Relaxed crystal structures

CrNb2O6 (Cmmm), relaxed in r2SCAN+U:
{"group": "Cmmm", "cell": {"a": 7.39, "b": 10.497, "c": 3.098}, "sites": [["Cr", "2a", 0, 0, 0], ["Nb", "4f", 0.25, 0.25, 0.5], ["O", "8p", 0.1909, 0.133, 0], ["O", "4j", 0, 0.3028, 0.5]]}

CrNb2O6 (Cmc21), relaxed in r2SCAN+U:
{"group": "Cmc2_1", "cell": {"a": 14.871, "b": 5.735, "c": 4.952}, "sites": [["Cr", "4a", 0, 0.2236, 0.158], ["Nb", "8b", 0.1639, 0.3076, 0.6877], ["O", "8b", 0.0992, 0.396, 0.3693], ["O", "8b", 0.0884, 0.1214, 0.8701], ["O", "8b", 0.2557, 0.1159, 0.5174]]}

CrTiO3 (P2/m), relaxed in r2SCAN+U:
{"group": "P2/m", "cell": {"a": 6.356, "b": 2.973, "c": 11.87, "beta": 104.07}, "sites": [["Cr", "2n", 0.9357, 0.5, 0.1101], ["Cr", "2m", 0.4372, 0, 0.1091], ["Ti", "2m", 0.2041, 0, 0.3691], ["Ti", "2n", 0.6981, 0.5, 0.3482], ["O", "2n", 0.2181, 0.5, 0.0555], ["O", "2n", 0.6588, 0.5, 0.1742], ["O", "2n", 0.1268, 0.5, 0.2651], ["O", "2n", 0.2714, 0.5, 0.4815], ["O", "2m", 0.8929, 0, 0.3697], ["O", "2m", 0.4869, 0, 0.3308]]}

Cr2Ti3Nb2O13 (P2/m), relaxed in r2SCAN+U:
{"group": "P2/m", "cell": {"a": 8.273, "b": 3.017, "c": 9.988, "beta": 107.84}, "sites": [["Cr", "2n", 0.1756, 0.5, 0.0992], ["Ti", "2n", 0.8498, 0.5, 0.2482], ["Ti", "1d", 0.5, 0, 0], ["Nb", "2m", 0.2571, 0, 0.4398], ["O", "2n", 0.9395, 0.5, 0.1039], ["O", "2m", 0.6972, 0, 0.1797], ["O", "2m", 0.0007, 0, 0.3476], ["O", "2n", 0.3963, 0.5, 0.0682], ["O", "2n", 0.2597, 0.5, 0.308], ["O", "2n", 0.2376, 0.5, 0.5621], ["O", "1g", 0.5, 0, 0.5]]}

CrTi2O5 (C2/m), relaxed in r2SCAN+U:
{"group": "C2/m", "cell": {"a": 9.692, "b": 3.821, "c": 9.87, "beta": 91.51}, "sites": [["Cr", "4i", 0.1964, 0, 0.2492], ["Ti", "4i", 0.1303, 0, 0.5653], ["Ti", "4i", 0.1367, 0, 0.9347], ["O", "4i", 0.7534, 0, 0.2492], ["O", "4i", 0.0502, 0, 0.1138], ["O", "4i", 0.0542, 0, 0.3819], ["O", "4i", 0.3106, 0, 0.0777], ["O", "4i", 0.3185, 0, 0.4258]]}
